Relaxed crystal structures

SrBi2Te4 (R-3m), relaxed in rev-vdW-DF2:
{"group": "R-3m", "cell": {"a": 4.503, "c": 42.637}, "sites": [["Sr", "3a", 0, 0, 0], ["Bi", "6c", 0, 0, 0.4283], ["Te", "6c", 0, 0, 0.1343], ["Te", "6c", 0, 0, 0.286]]}

Bi2SnSe4 (R-3m), relaxed in rev-vdW-DF2:
{"group": "R-3m", "cell": {"a": 4.196, "c": 39.344}, "sites": [["Bi", "6c", 0, 0, 0.4277], ["Sn", "3a", 0, 0, 0], ["Se", "6c", 0, 0, 0.134], ["Se", "6c", 0, 0, 0.2884]]}

Bi2MgTe4 (R-3m), relaxed in rev-vdW-DF2:
{"group": "R-3m", "cell": {"a": 4.373, "c": 41.271}, "sites": [["Bi", "6c", 0, 0, 0.4236], ["Mg", "3a", 0, 0, 0], ["Te", "6c", 0, 0, 0.1324], ["Te", "6c", 0, 0, 0.2943]]}

PbBi2Se4 (R-3m), relaxed in rev-vdW-DF2:
{"group": "R-3m", "cell": {"a": 4.221, "c": 39.609}, "sites": [["Pb", "3a", 0, 0, 0], ["Bi", "6c", 0, 0, 0.4287], ["Se", "6c", 0, 0, 0.1342], ["Se", "6c", 0, 0, 0.2865]]}

Bi2GeTe4 (R-3m), relaxed in rev-vdW-DF2:
{"group": "R-3m", "cell": {"a": 4.364, "c": 41.403}, "sites": [["Bi", "6c", 0, 0, 0.4239], ["Ge", "3a", 0, 0, 0], ["Te", "6c", 0, 0, 0.1332], ["Te", "6c", 0, 0, 0.2933]]}

PbBi2Te4 (R-3m), relaxed in rev-vdW-DF2:
{"group": "R-3m", "cell": {"a": 4.475, "c": 41.931}, "sites": [["Pb", "3a", 0, 0, 0], ["Bi", "6c", 0, 0, 0.4281], ["Te", "6c", 0, 0, 0.1353], ["Te", "6c", 0, 0, 0.2868]]}

CaBi2Te4 (R-3m), relaxed in rev-vdW-DF2:
{"group": "R-3m", "cell": {"a": 4.441, "c": 42.171}, "sites": [["Ca", "3a", 0, 0, 0], ["Bi", "6c", 0, 0, 0.4262], ["Te", "6c", 0, 0, 0.1332], ["Te", "6c", 0, 0, 0.2896]]}

Bi2SnS4 (R-3m), relaxed in rev-vdW-DF2:
{"group": "R-3m", "cell": {"a": 4.056, "c": 37.945}, "sites": [["Bi", "6c", 0, 0, 0.4277], ["Sn", "3a", 0, 0, 0], ["S", "6c", 0, 0, 0.132], ["S", "6c", 0, 0, 0.2885]]}

Bi4SeS2 (R-3m), relaxed in rev-vdW-DF2:
{"group": "R-3m", "cell": {"a": 4.232, "c": 39.439}, "sites": [["Bi", "6c", 0, 0, 0.1439], ["Bi", "6c", 0, 0, 0.2856], ["Se", "3a", 0, 0, 0], ["S", "6c", 0, 0, 0.416]]}

CaBi2Se4 (R-3m), relaxed in rev-vdW-DF2:
{"group": "R-3m", "cell": {"a": 4.178, "c": 39.33}, "sites": [["Ca", "3a", 0, 0, 0], ["Bi", "6c", 0, 0, 0.4265], ["Se", "6c", 0, 0, 0.1328], ["Se", "6c", 0, 0, 0.2905]]}

SrBi2Se4 (R-3m), relaxed in rev-vdW-DF2:
{"group": "R-3m", "cell": {"a": 4.247, "c": 39.715}, "sites": [["Sr", "3a", 0, 0, 0], ["Bi", "6c", 0, 0, 0.4288], ["Se", "6c", 0, 0, 0.1339], ["Se", "6c", 0, 0, 0.2868]]}
